Relaxed crystal structures

RuPo2 (Pnnm), relaxed in r2SCAN:
{"group": "Pnnm", "cell": {"a": 5.589, "b": 6.685, "c": 4.169}, "sites": [["Ru", "2a", 0, 0, 0], ["Po", "4g", 0.2239, 0.3636, 0]]}
